Relaxed structures from a DFT study of the gas-phase reaction Ru(C2H5)Cp(CO)2 + SiH3OH → Ru(OSiH3)Cp(CO)2 + C2H6; second reactant: a molecular model of a lone silanol, in its smallest model, surface modeled: silica

They can include metastable forms and fragments. Learned potentials proposed many of the starting structures.

A free molecule (7 C, 8 H, 3 O, 1 Ru and 1 Si atoms, singlet), relaxed in ωB97X-D3(BJ):
20
pbc="F F F"
Ru -0.012 -0.666 -0.011
C 0.223 1.113 1.312
H 1.002 1.866 1.206
C 0.294 -0.097 2.093
H 1.149 -0.429 2.682
C -0.95 -0.774 1.978
H -1.216 -1.71 2.469
C -1.811 0.018 1.132
H -2.839 -0.214 0.856
C -1.08 1.169 0.741
H -1.424 1.926 0.037
C -0.641 -2.331 -0.657
O -1.044 -3.335 -1.014
C 1.78 -1.175 -0.29
O 2.874 -1.492 -0.374
O -0.237 0.025 -1.93
Si 0.732 1.212 -2.428
H 0.397 1.6 -3.828
H 0.619 2.453 -1.588
H 2.184 0.842 -2.388
